Relaxed structures from a DFT study of B at the coincidence interface of Ir(111) with β-Si3N4(0001)

They can include metastable forms and reference structures, such as a clean host or a free molecule. Learned potentials proposed many of the starting structures, and made any amorphous part.

A periodic cell (Ir125N96Si72), relaxed in r2SCAN with the first 67 atoms held:
293
Lattice="13.5935 0 0 -6.7967 11.7723 0 -0.6622 -0.2067 22.9038" pbc="T T T"
Ir -0.175 1.789 1.442
Ir 5.171 1.795 1.435
Ir 10.735 1.868 1.389
Ir 0.954 4.197 1.37
Ir -2.969 6.338 1.383
Ir -3.002 11.196 1.44
Ir -0.253 11.193 1.434
Ir 9.219 4.051 1.47
Ir 7.773 6.46 1.53
Ir -0.32 6.565 1.455
Ir 2.485 6.605 1.521
Ir 5.256 11.116 1.526
Ir -1.621 4.132 1.635
Ir 3.691 4.161 1.587
Ir 6.486 4.155 1.584
Ir -4.312 8.729 1.578
Ir 1.13 8.877 1.57
Ir 3.842 8.855 1.643
Ir -5.702 11.151 1.582
Ir 2.544 11.29 1.57
Ir 2.469 1.737 1.694
Ir 7.839 1.787 1.68
Ir 5.148 6.513 1.658
Ir 6.515 8.815 1.656
Ir -1.596 8.893 1.679
Si 2.797 -0.15 20.997
N 4.523 0.003 20.964
N 11.264 1.145 21
N 2.027 1.412 20.97
N 6.979 1.462 20.963
Si 5.244 1.575 20.997
N 0.154 5.288 21.009
N 8.917 5.367 21.014
N -2.249 8.92 20.965
N 1.953 9.21 21.017
N 6.962 9.413 21.047
Si -1.275 10.36 20.984
Si -1.239 2.528 21.108
Si 9.57 3.732 21.108
N 4.636 4.958 21.062
Si -1.589 5.54 21.111
Si 5.614 6.447 21.135
Si 2.742 7.613 21.112
Si 5.185 9.518 21.121
N -2.284 3.933 21.216
N 4.514 7.858 21.194
N 8.872 -0.081 22.366
Si 10.645 0.282 22.378
Si 7.887 1.444 22.43
Si 1.595 2.211 22.436
N 4.719 2.359 22.413
N 2.426 3.825 22.381
Si 4.23 4.003 22.446
Si 1.222 5.179 22.379
Si 8.481 6.345 22.387
N 6.786 6.453 22.375
N 2.162 6.594 22.355
N -4.546 8.063 22.375
Si -2.733 8.147 22.429
Si -5.604 9.538 22.435
Si 1.342 10.043 22.408
N -0.333 10.408 22.403
N 4.593 10.528 22.363
N -4.419 10.777 22.409
N -0.151 2.511 22.5
N 9.013 2.805 22.5
N -2.12 6.487 22.5
Ir 11.971 1.034 3.64
Ir 1.066 5.708 3.635
Ir 9.271 5.699 3.649
Ir 3.857 0.978 3.743
Ir 6.492 0.977 3.75
Ir 5.142 3.353 3.747
Ir -4.335 10.403 3.749
Ir 1.097 10.452 3.747
Ir 1.068 1 3.801
Ir 9.259 1.036 3.825
Ir -0.278 3.363 3.786
Ir 2.419 3.356 3.82
Ir 7.897 3.376 3.786
Ir 10.609 3.374 3.805
Ir -1.622 5.726 3.795
Ir 3.767 5.722 3.78
Ir 6.524 5.695 3.786
Ir -2.972 8.05 3.817
Ir 7.903 8.04 3.772
Ir -0.259 8.067 3.79
Ir 2.427 8.088 3.776
Ir 5.164 8.072 3.826
Ir 6.543 10.43 3.799
Ir -1.628 10.47 3.752
Ir 3.83 10.46 3.772
Ir -0.297 0.224 6.004
Ir 2.421 0.233 5.98
Ir 5.161 0.234 6.006
Ir 7.878 0.233 5.979
Ir 10.614 0.217 5.995
Ir -1.645 2.562 5.971
Ir 1.051 2.586 5.978
Ir 3.796 2.577 5.965
Ir 6.537 2.579 5.968
Ir 9.255 2.606 6.004
Ir -0.258 4.932 5.957
Ir 5.145 4.919 5.965
Ir -2.999 4.958 5.986
Ir 2.435 4.954 5.959
Ir 7.88 4.955 5.985
Ir -4.368 7.284 5.956
Ir -1.621 7.303 5.997
Ir 1.107 7.3 5.995
Ir 3.786 7.297 6.01
Ir 6.52 7.282 6.015
Ir -5.709 9.643 5.978
Ir -3 9.648 5.981
Ir 5.17 9.646 6.028
Ir -0.279 9.657 5.993
Ir 2.442 9.656 5.977
Ir -3.019 11.224 8.13
Ir -0.296 1.783 8.248
Ir 2.411 1.811 8.175
Ir 5.179 1.819 8.163
Ir 7.896 1.817 8.189
Ir 10.632 1.815 8.216
Ir -1.619 4.178 8.158
Ir 1.073 4.18 8.18
Ir 3.789 4.161 8.17
Ir 6.531 4.156 8.167
Ir 9.258 4.181 8.222
Ir -0.27 6.517 8.157
Ir 5.143 6.481 8.179
Ir -3.052 6.559 8.206
Ir -4.357 8.846 8.224
Ir -1.634 8.915 8.241
Ir 1.079 8.867 8.17
Ir 3.777 8.851 8.2
Ir 6.508 8.858 8.225
Ir -5.746 11.235 8.209
Ir -0.26 11.243 8.249
Ir 2.451 11.216 8.17
Ir 2.4 6.512 8.346
Ir 7.897 6.542 8.262
Ir 5.148 11.184 8.323
Ir 9.291 1.031 10.332
Ir 3.779 1.064 10.259
Ir 2.419 3.369 10.31
Ir -1.684 5.853 10.259
Ir 5.077 7.995 10.331
Ir -4.371 10.472 10.317
Ir 6.748 1.025 10.438
Ir -0.241 3.289 10.421
Ir 5.223 3.305 10.415
Ir 7.933 3.389 10.412
Ir 10.68 3.442 10.418
Ir 6.525 5.695 10.376
Ir -0.262 8.095 10.387
Ir 1.155 10.413 10.41
Ir 11.889 0.953 10.475
Ir 1.136 1.075 10.505
Ir 3.803 5.568 10.47
Ir 9.209 5.826 10.521
Ir 7.831 8.136 10.509
Ir -2.981 8.187 10.537
Ir 6.549 10.44 10.496
Ir -1.642 10.658 10.488
Ir 0.948 5.666 10.568
Ir 2.336 8.003 10.675
Ir 3.791 10.36 10.673
N 2.253 9.647 11.984
N 4.332 0.263 12.099
N 7.041 9.284 12.349
Si -0.847 9.383 12.271
Si 5.244 1.815 12.368
Si 5.275 9.497 12.437
Si -4.145 11.509 12.405
N 11.588 1.075 12.509
N 1.716 1.18 12.506
N 6.854 1.284 12.52
Si -1.157 2.554 12.501
Si 9.395 3.73 12.457
N -2.381 3.843 12.507
N 0.165 5.387 12.529
N 8.995 5.383 12.529
Si -1.557 5.49 12.507
Si 5.792 6.281 12.467
Si 3.24 6.881 12.516
N 4.798 7.799 12.473
N -2.369 8.66 12.477
N 4.263 5.378 12.642
N 9.114 0.007 13.712
N -0.115 10.017 13.719
Si 1.671 10.153 13.673
Si 10.895 0.186 13.786
Si 7.991 1.376 13.781
Si 1.49 2.251 13.816
N 4.73 2.578 13.845
N 2.223 3.87 13.761
Si -5.557 9.265 13.805
N 8.974 2.837 13.879
Si 3.934 4.14 13.867
Si 1.176 5.299 13.876
Si 8.376 6.195 13.883
N -2.097 6.332 13.936
N 6.636 6.266 13.947
N 2.255 6.717 13.92
N -4.596 7.811 13.854
Si -2.863 7.908 13.888
N 4.787 10.327 13.876
N -4.49 10.638 13.87
N -0.213 2.582 13.952
N 4.575 -0.04 15.123
Si 5.266 1.609 15.234
N 2.113 9.284 15.179
Si -1.197 10.242 15.155
N 11.35 1.014 15.278
N 2.037 1.401 15.272
N 7.024 1.4 15.262
Si -1.236 2.469 15.334
Si 9.539 3.702 15.31
N -2.292 3.879 15.314
N 4.507 4.955 15.32
N 8.842 5.323 15.332
N 0.205 5.35 15.333
Si 5.576 6.363 15.331
Si 2.777 7.646 15.286
N 4.548 7.811 15.253
N -2.266 8.829 15.265
N 7.027 9.282 15.264
Si 5.268 9.443 15.299
Si -4.002 11.556 15.259
Si -1.563 5.493 15.35
Si 1.56 10.128 16.64
N -0.217 10.27 16.624
N 9.065 -0.022 16.678
Si 10.83 0.162 16.704
Si 8.014 1.409 16.699
Si 1.541 2.281 16.707
N 4.77 2.469 16.691
N 2.26 3.91 16.723
Si 4.026 4.086 16.741
Si 1.219 5.355 16.741
Si 8.338 6.204 16.745
N 2.243 6.814 16.735
N -4.535 7.827 16.733
Si -2.768 8.009 16.722
Si -5.574 9.269 16.711
N 4.768 10.316 16.731
N -4.529 10.712 16.705
N -0.229 2.453 16.762
N 9.04 2.856 16.753
N -2.044 6.387 16.77
N 6.566 6.375 16.764
N 4.534 -0.015 18.091
N 11.334 1.025 18.148
N 2.023 1.424 18.149
N 7.022 1.435 18.137
Si 5.25 1.608 18.132
N -2.249 8.873 18.138
N 2.023 9.274 18.118
Si -1.213 10.321 18.089
Si -4.031 11.574 18.138
Si -1.23 2.472 18.195
Si 9.553 3.725 18.193
N -2.273 3.909 18.222
N 4.542 4.953 18.179
N 8.813 5.339 18.181
N 0.218 5.374 18.175
Si -1.551 5.532 18.209
Si 5.569 6.408 18.203
Si 2.759 7.657 18.178
N 4.524 7.841 18.198
N 7.015 9.303 18.158
Si 5.242 9.464 18.185
N -0.235 10.323 19.544
N 9.056 -0.009 19.616
Si 10.821 0.186 19.586
Si 8.017 1.437 19.574
Si 1.527 2.309 19.578
N -0.245 2.471 19.64
N 4.754 2.484 19.57
N 9.044 2.886 19.64
N 2.262 3.933 19.643
Si 4.044 4.108 19.62
Si 1.209 5.368 19.603
Si 8.325 6.223 19.603
N -2.041 6.408 19.64
N 6.565 6.421 19.634
N 2.256 6.797 19.613
N -4.552 7.851 19.637
Si -2.777 8.028 19.577
Si -5.598 9.305 19.607
Si 1.524 10.134 19.565
N 4.735 10.336 19.613
N -4.543 10.728 19.578

A periodic cell (BIr125N96Si72), relaxed in r2SCAN with the first 67 atoms held:
294
Lattice="13.5935 0 0 -6.7967 11.7723 0 -0.6622 -0.2067 22.9038" pbc="T T T"
Ir -0.175 1.789 1.442
Ir 5.171 1.795 1.435
Ir 10.735 1.868 1.389
Ir 0.954 4.197 1.37
Ir -2.969 6.338 1.383
Ir -3.002 11.196 1.44
Ir -0.253 11.193 1.434
Ir 9.219 4.051 1.47
Ir 7.773 6.46 1.53
Ir -0.32 6.565 1.455
Ir 2.485 6.605 1.521
Ir 5.256 11.116 1.526
Ir -1.621 4.132 1.635
Ir 3.691 4.161 1.587
Ir 6.486 4.155 1.584
Ir -4.312 8.729 1.578
Ir 1.13 8.877 1.57
Ir 3.842 8.855 1.643
Ir -5.702 11.151 1.582
Ir 2.544 11.29 1.57
Ir 2.469 1.737 1.694
Ir 7.839 1.787 1.68
Ir 5.148 6.513 1.658
Ir 6.515 8.815 1.656
Ir -1.596 8.893 1.679
Si 2.797 -0.15 20.997
N 4.523 0.003 20.964
N 11.264 1.145 21
N 2.027 1.412 20.97
N 6.979 1.462 20.963
Si 5.244 1.575 20.997
N 0.154 5.288 21.009
N 8.917 5.367 21.014
N -2.249 8.92 20.965
N 1.953 9.21 21.017
N 6.962 9.413 21.047
Si -1.275 10.36 20.984
Si -1.239 2.528 21.108
Si 9.57 3.732 21.108
N 4.636 4.958 21.062
Si -1.589 5.54 21.111
Si 5.614 6.447 21.135
Si 2.742 7.613 21.112
Si 5.185 9.518 21.121
N -2.284 3.933 21.216
N 4.514 7.858 21.194
N 8.872 -0.081 22.366
Si 10.645 0.282 22.378
Si 7.887 1.444 22.43
Si 1.595 2.211 22.436
N 4.719 2.359 22.413
N 2.426 3.825 22.381
Si 4.23 4.003 22.446
Si 1.222 5.179 22.379
Si 8.481 6.345 22.387
N 6.786 6.453 22.375
N 2.162 6.594 22.355
N -4.546 8.063 22.375
Si -2.733 8.147 22.429
Si -5.604 9.538 22.435
Si 1.342 10.043 22.408
N -0.333 10.408 22.403
N 4.593 10.528 22.363
N -4.419 10.777 22.409
N -0.151 2.511 22.5
N 9.013 2.805 22.5
N -2.12 6.487 22.5
Ir 11.983 1.025 3.636
Ir 1.077 5.691 3.628
Ir 9.28 5.685 3.647
Ir 3.867 0.969 3.738
Ir 6.501 0.97 3.743
Ir 5.155 3.341 3.743
Ir -4.325 10.388 3.743
Ir 1.112 10.444 3.737
Ir -1.617 10.464 3.736
Ir 1.076 0.982 3.79
Ir 9.282 1.033 3.806
Ir -0.257 3.341 3.784
Ir 2.435 3.336 3.822
Ir 7.909 3.366 3.786
Ir 10.625 3.363 3.81
Ir -1.613 5.695 3.785
Ir 3.785 5.709 3.778
Ir 6.535 5.683 3.787
Ir -2.965 8.029 3.803
Ir -0.247 8.044 3.769
Ir 7.912 8.024 3.771
Ir 2.443 8.074 3.767
Ir 5.179 8.063 3.818
Ir 6.556 10.419 3.805
Ir 3.844 10.45 3.763
Ir 7.912 0.22 5.932
Ir 2.462 4.926 5.949
Ir -2.987 9.625 5.941
Ir -0.258 9.627 5.949
Ir -0.271 0.198 6.012
Ir 2.446 0.204 5.968
Ir 5.176 0.211 5.988
Ir 10.641 0.204 5.98
Ir -1.618 2.542 5.977
Ir 1.089 2.543 5.986
Ir 3.822 2.55 5.969
Ir 6.556 2.563 5.971
Ir 9.273 2.584 6.005
Ir -2.981 4.93 5.991
Ir -0.242 4.91 5.964
Ir 5.164 4.897 5.964
Ir 7.897 4.936 5.99
Ir -4.348 7.26 5.957
Ir -1.602 7.254 5.956
Ir 1.134 7.276 5.965
Ir 3.808 7.274 6.012
Ir 6.539 7.263 6.008
Ir -5.686 9.621 5.977
Ir 2.472 9.645 5.956
Ir 5.192 9.627 6.017
Ir 1.099 4.103 8.129
Ir -0.242 6.49 8.121
Ir -1.618 8.81 8.117
Ir 1.111 8.845 8.123
Ir -2.965 11.166 8.131
Ir -0.181 11.243 8.14
Ir 2.488 11.2 8.149
Ir -0.262 1.746 8.242
Ir 2.488 1.735 8.213
Ir 5.202 1.773 8.174
Ir 7.924 1.786 8.186
Ir 10.655 1.787 8.218
Ir -1.596 4.149 8.172
Ir 3.821 4.123 8.16
Ir 6.553 4.121 8.185
Ir 9.274 4.154 8.221
Ir -3.006 6.533 8.214
Ir 5.184 6.454 8.18
Ir -4.333 8.822 8.226
Ir 3.81 8.837 8.186
Ir 6.533 8.838 8.223
Ir -5.7 11.208 8.222
Ir 2.465 6.497 8.258
Ir 7.924 6.509 8.253
Ir 5.182 11.162 8.319
Ir -1.469 10.395 10.181
Ir 9.301 0.988 10.326
Ir 2.473 3.317 10.307
Ir 1.169 5.576 10.323
Ir -1.659 5.779 10.333
Ir 5.104 7.985 10.333
Ir -0.252 8.056 10.328
Ir 1.174 10.37 10.345
Ir 3.939 0.894 10.392
Ir 6.719 0.975 10.447
Ir -0.227 3.285 10.417
Ir 5.222 3.274 10.405
Ir 7.96 3.347 10.429
Ir 10.694 3.405 10.401
Ir 6.558 5.676 10.393
Ir -4.335 10.449 10.351
Ir 11.918 0.931 10.477
Ir 1.178 1.051 10.484
Ir 3.833 5.548 10.465
Ir 9.225 5.798 10.492
Ir 7.867 8.094 10.459
Ir 6.591 10.407 10.498
Ir 2.366 7.998 10.648
Ir -2.94 8.216 10.597
Ir 3.805 10.348 10.667
B -0.134 6.469 11.648
N 2.175 9.657 11.965
Si 5.149 1.829 12.415
Si 9.264 3.732 12.445
N 6.972 9.364 12.38
Si -1.464 10.372 12.448
N 4.303 0.195 12.485
N 11.589 1.062 12.507
N 1.682 1.256 12.498
N 6.777 1.318 12.516
Si -1.196 2.565 12.483
N -2.494 3.78 12.522
Si 5.784 6.292 12.466
Si 3.233 6.901 12.514
N 4.788 7.814 12.475
N -2.406 8.917 12.524
Si 5.22 9.526 12.456
Si -4.228 11.562 12.454
N 4.24 5.4 12.644
N 9.05 5.429 12.556
Si -1.898 5.462 12.603
N -0.086 5.634 12.783
Si 1.528 10.218 13.643
N 9.05 0.048 13.685
Si 10.839 0.212 13.781
Si 7.916 1.408 13.788
Si 1.43 2.314 13.814
N 2.14 3.952 13.76
N -4.635 7.887 13.845
Si -5.632 9.315 13.819
N -0.267 10.319 13.751
N -0.27 2.65 13.945
N 4.666 2.64 13.877
N 8.877 2.876 13.896
Si 3.874 4.198 13.884
Si 8.373 6.254 13.885
N 2.217 6.755 13.91
Si -2.898 8.054 13.889
N 4.714 10.352 13.893
N -4.602 10.705 13.912
Si 1.111 5.376 13.966
N 6.619 6.3 13.952
N -2.255 6.42 14
N 1.987 9.317 15.146
N 4.493 0.025 15.211
Si -1.252 10.341 15.243
N 11.3 1.057 15.271
N 6.958 1.438 15.275
N 1.979 1.466 15.27
Si 5.202 1.666 15.265
Si -1.289 2.519 15.331
Si 9.479 3.744 15.308
N -2.345 3.937 15.303
N 4.457 5.006 15.333
N 8.801 5.367 15.339
Si 5.54 6.406 15.331
Si 2.717 7.699 15.276
N 4.492 7.85 15.253
N -2.302 8.909 15.308
N 6.966 9.304 15.283
Si 5.214 9.477 15.309
Si -4.081 11.614 15.286
N 0.143 5.405 15.4
Si -1.635 5.564 15.381
Si 1.515 10.165 16.641
N 9.026 0.012 16.669
Si 10.791 0.198 16.703
Si 7.972 1.442 16.697
Si 1.497 2.328 16.714
N 4.729 2.518 16.721
N 2.22 3.955 16.735
Si 8.302 6.239 16.75
N 2.204 6.856 16.733
N -4.575 7.865 16.739
Si -2.811 8.056 16.742
Si -5.62 9.3 16.718
N -0.252 10.322 16.674
N 4.721 10.346 16.741
N -4.59 10.753 16.72
N -0.273 2.493 16.757
N 9.004 2.887 16.752
Si 3.987 4.132 16.758
Si 1.181 5.399 16.778
N -2.088 6.435 16.808
N 6.53 6.409 16.766
N 4.503 0.012 18.115
N 11.308 1.048 18.149
N 1.994 1.453 18.145
N 6.996 1.459 18.144
Si 5.224 1.634 18.145
N 2.002 9.3 18.109
Si -1.244 10.35 18.125
Si -4.063 11.601 18.146
Si -1.257 2.496 18.199
Si 9.527 3.748 18.191
N -2.298 3.934 18.222
N 4.515 4.984 18.194
N 0.191 5.403 18.204
N 8.787 5.361 18.179
Si -1.578 5.557 18.225
Si 5.546 6.434 18.211
Si 2.738 7.684 18.176
N 4.501 7.865 18.2
N -2.281 8.905 18.161
N 6.984 9.323 18.168
Si 5.215 9.487 18.19
N 9.045 0.003 19.612
Si 10.809 0.197 19.587
Si 8.006 1.449 19.571
Si 1.515 2.321 19.584
N -0.258 2.483 19.637
N 4.741 2.498 19.584
N 9.034 2.898 19.636
N 2.25 3.946 19.649
Si 4.031 4.12 19.629
Si 1.202 5.382 19.612
Si 8.313 6.232 19.609
N 6.554 6.433 19.634
N 2.247 6.811 19.61
N -4.567 7.862 19.64
Si -2.795 8.037 19.587
Si -5.612 9.316 19.606
Si 1.517 10.146 19.568
N -0.241 10.335 19.555
N 4.72 10.349 19.621
N -4.561 10.741 19.58
N -2.059 6.42 19.657

A periodic cell (BIr125N96Si72), relaxed in r2SCAN with the first 67 atoms held:
294
Lattice="13.5935 0 0 -6.7967 11.7723 0 -0.6622 -0.2067 22.9038" pbc="T T T"
Ir -0.175 1.789 1.442
Ir 5.171 1.795 1.435
Ir 10.735 1.868 1.389
Ir 0.954 4.197 1.37
Ir -2.969 6.338 1.383
Ir -3.002 11.196 1.44
Ir -0.253 11.193 1.434
Ir 9.219 4.051 1.47
Ir 7.773 6.46 1.53
Ir -0.32 6.565 1.455
Ir 2.485 6.605 1.521
Ir 5.256 11.116 1.526
Ir -1.621 4.132 1.635
Ir 3.691 4.161 1.587
Ir 6.486 4.155 1.584
Ir -4.312 8.729 1.578
Ir 1.13 8.877 1.57
Ir 3.842 8.855 1.643
Ir -5.702 11.151 1.582
Ir 2.544 11.29 1.57
Ir 2.469 1.737 1.694
Ir 7.839 1.787 1.68
Ir 5.148 6.513 1.658
Ir 6.515 8.815 1.656
Ir -1.596 8.893 1.679
Si 2.797 -0.15 20.997
N 4.523 0.003 20.964
N 11.264 1.145 21
N 2.027 1.412 20.97
N 6.979 1.462 20.963
Si 5.244 1.575 20.997
N 0.154 5.288 21.009
N 8.917 5.367 21.014
N -2.249 8.92 20.965
N 1.953 9.21 21.017
N 6.962 9.413 21.047
Si -1.275 10.36 20.984
Si -1.239 2.528 21.108
Si 9.57 3.732 21.108
N 4.636 4.958 21.062
Si -1.589 5.54 21.111
Si 5.614 6.447 21.135
Si 2.742 7.613 21.112
Si 5.185 9.518 21.121
N -2.284 3.933 21.216
N 4.514 7.858 21.194
N 8.872 -0.081 22.366
Si 10.645 0.282 22.378
Si 7.887 1.444 22.43
Si 1.595 2.211 22.436
N 4.719 2.359 22.413
N 2.426 3.825 22.381
Si 4.23 4.003 22.446
Si 1.222 5.179 22.379
Si 8.481 6.345 22.387
N 6.786 6.453 22.375
N 2.162 6.594 22.355
N -4.546 8.063 22.375
Si -2.733 8.147 22.429
Si -5.604 9.538 22.435
Si 1.342 10.043 22.408
N -0.333 10.408 22.403
N 4.593 10.528 22.363
N -4.419 10.777 22.409
N -0.151 2.511 22.5
N 9.013 2.805 22.5
N -2.12 6.487 22.5
Ir 11.98 1.03 3.636
Ir 1.07 5.698 3.63
Ir 9.275 5.692 3.646
Ir 3.865 0.974 3.736
Ir 6.499 0.974 3.743
Ir 5.146 3.346 3.741
Ir -4.33 10.397 3.741
Ir 1.108 10.449 3.737
Ir -1.622 10.469 3.738
Ir 1.07 0.994 3.789
Ir 9.278 1.038 3.805
Ir -0.265 3.35 3.782
Ir 2.426 3.348 3.821
Ir 7.904 3.372 3.785
Ir 10.614 3.371 3.796
Ir -1.617 5.702 3.784
Ir 3.775 5.715 3.776
Ir 6.527 5.689 3.787
Ir -2.971 8.041 3.808
Ir 7.908 8.03 3.76
Ir -0.25 8.051 3.771
Ir 2.436 8.079 3.77
Ir 5.169 8.067 3.824
Ir 6.549 10.422 3.799
Ir 3.839 10.457 3.763
Ir 7.903 0.232 5.937
Ir -0.254 4.936 5.95
Ir -0.284 0.207 5.992
Ir 2.437 0.218 5.963
Ir 5.167 0.224 5.992
Ir 10.627 0.209 5.982
Ir -1.628 2.554 5.969
Ir 1.075 2.567 5.99
Ir 3.814 2.566 5.964
Ir 6.548 2.572 5.963
Ir 9.264 2.595 6
Ir -2.996 4.943 5.978
Ir 2.448 4.939 5.958
Ir 5.162 4.916 5.953
Ir 7.887 4.947 5.987
Ir -4.362 7.275 5.953
Ir -1.613 7.27 5.956
Ir 1.123 7.284 5.975
Ir 3.798 7.284 6.005
Ir 6.531 7.275 6.009
Ir -5.697 9.634 5.979
Ir -2.991 9.632 5.954
Ir -0.267 9.641 5.95
Ir 2.454 9.644 5.964
Ir 5.18 9.635 6.021
Ir 3.818 4.14 8.139
Ir -1.617 4.16 8.148
Ir -0.252 6.501 8.14
Ir -1.628 8.831 8.119
Ir 1.091 8.844 8.14
Ir -2.986 11.193 8.132
Ir 2.471 11.207 8.144
Ir -0.194 11.255 8.144
Ir -0.289 1.77 8.203
Ir 2.48 1.775 8.172
Ir 5.188 1.8 8.172
Ir 7.914 1.804 8.178
Ir 10.637 1.802 8.21
Ir 6.541 4.145 8.175
Ir 1.062 4.153 8.156
Ir 9.259 4.169 8.222
Ir -3.047 6.54 8.201
Ir 5.154 6.473 8.18
Ir -4.351 8.839 8.231
Ir 3.788 8.838 8.189
Ir 6.512 8.843 8.221
Ir -5.712 11.211 8.179
Ir 2.417 6.486 8.332
Ir 7.905 6.528 8.26
Ir 5.16 11.167 8.315
Ir -1.499 10.414 10.171
Ir 0.994 0.955 10.341
Ir 9.284 0.996 10.313
Ir 2.436 3.44 10.31
Ir -1.668 5.833 10.255
Ir -0.289 8.041 10.288
Ir 5.072 7.995 10.331
Ir 3.969 0.919 10.439
Ir 6.718 0.988 10.434
Ir -0.249 3.262 10.39
Ir 5.238 3.311 10.398
Ir 7.945 3.365 10.415
Ir 10.678 3.423 10.427
Ir 6.534 5.698 10.388
Ir 1.159 10.388 10.36
Ir -4.349 10.467 10.361
Ir 11.88 0.94 10.485
Ir 3.823 5.572 10.463
Ir 9.215 5.805 10.504
Ir 7.847 8.113 10.492
Ir 6.561 10.406 10.5
Ir 0.962 5.625 10.57
Ir -2.935 8.205 10.565
Ir 2.314 8.004 10.66
Ir 3.778 10.347 10.667
B 2.46 1.918 11.528
N 2.175 9.657 11.971
Si 5.221 1.804 12.419
N 7.024 9.294 12.376
Si 5.259 9.515 12.443
Si -1.376 10.332 12.434
N 4.404 0.127 12.523
N 11.62 1.086 12.521
N 6.852 1.338 12.505
Si -1.134 2.572 12.5
Si 9.406 3.752 12.458
N -2.366 3.859 12.515
N 0.175 5.412 12.532
N 9.002 5.402 12.527
Si -1.548 5.513 12.501
Si 5.795 6.306 12.474
Si 3.234 6.899 12.504
N 4.787 7.816 12.472
N -2.317 8.876 12.489
Si -4.118 11.459 12.493
N 4.263 5.397 12.649
N 1.96 1.305 12.684
N 9.1 0.042 13.691
Si 1.575 10.214 13.651
Si 10.885 0.21 13.786
Si 7.983 1.413 13.782
N 2.223 3.927 13.848
N -4.557 7.852 13.838
Si -5.581 9.266 13.831
N -0.214 10.303 13.755
N 4.722 2.62 13.871
N 8.973 2.865 13.882
Si 3.939 4.187 13.894
Si 1.17 5.353 13.889
Si 8.399 6.236 13.877
N -2.081 6.398 13.909
N 2.251 6.754 13.911
Si -2.806 8.001 13.851
N 4.773 10.351 13.883
Si 1.502 2.339 13.986
N -0.203 2.583 13.975
N 6.647 6.316 13.954
N -4.574 10.677 13.95
N 4.531 0.008 15.222
N 2.029 9.314 15.151
Si -1.214 10.32 15.237
N 11.338 1.043 15.283
N 7.007 1.441 15.264
Si 5.247 1.653 15.266
Si -1.249 2.497 15.349
Si 9.535 3.733 15.309
N -2.294 3.919 15.305
N 4.509 4.995 15.341
N 0.194 5.392 15.337
N 8.846 5.356 15.331
Si -1.574 5.544 15.336
Si 5.574 6.407 15.337
Si 2.749 7.69 15.273
N 4.524 7.846 15.256
N -2.256 8.881 15.283
N 7.006 9.274 15.286
Si 5.252 9.467 15.305
Si -4.039 11.589 15.327
N 2.021 1.438 15.375
Si 1.545 10.157 16.643
N 9.054 0.004 16.674
Si 10.819 0.186 16.708
Si 8.004 1.437 16.697
N 4.76 2.508 16.717
N 9.036 2.881 16.75
Si 1.206 5.391 16.747
Si 8.333 6.227 16.745
N 2.228 6.848 16.727
N -4.542 7.851 16.735
Si -2.777 8.039 16.721
Si -5.592 9.278 16.729
N -0.224 10.313 16.673
N 4.753 10.338 16.737
N -4.558 10.728 16.747
Si 1.524 2.322 16.783
N -0.245 2.486 16.783
N 2.247 3.945 16.758
Si 4.016 4.123 16.76
N -2.055 6.417 16.767
N 6.562 6.404 16.771
N 4.522 0.004 18.119
N 7.015 1.455 18.139
Si 5.242 1.628 18.145
N -2.259 8.891 18.148
N 2.02 9.293 18.113
Si -1.225 10.34 18.121
N 11.324 1.042 18.154
N 2.014 1.44 18.19
Si -1.247 2.493 18.209
Si 9.544 3.743 18.194
N -2.285 3.93 18.223
N 4.536 4.978 18.195
N 0.207 5.398 18.178
N 8.805 5.355 18.18
Si -1.562 5.552 18.204
Si 5.566 6.428 18.21
Si 2.753 7.675 18.174
N 4.517 7.856 18.199
N 7.001 9.309 18.171
Si 5.231 9.478 18.189
Si -4.043 11.589 18.168
N 9.052 -0.001 19.614
Si 10.816 0.193 19.588
Si 8.014 1.445 19.573
Si 1.519 2.325 19.603
N -0.252 2.485 19.646
N 4.75 2.496 19.581
N 9.041 2.894 19.637
Si 4.038 4.119 19.628
Si 1.203 5.381 19.604
Si 8.322 6.229 19.607
N -2.047 6.416 19.642
N 6.564 6.431 19.637
N 2.252 6.808 19.608
N -4.556 7.857 19.638
Si -2.783 8.033 19.58
Si -5.604 9.307 19.612
Si 1.525 10.142 19.568
N -0.234 10.331 19.556
N 4.728 10.345 19.617
N -4.55 10.729 19.591
N 2.255 3.946 19.654
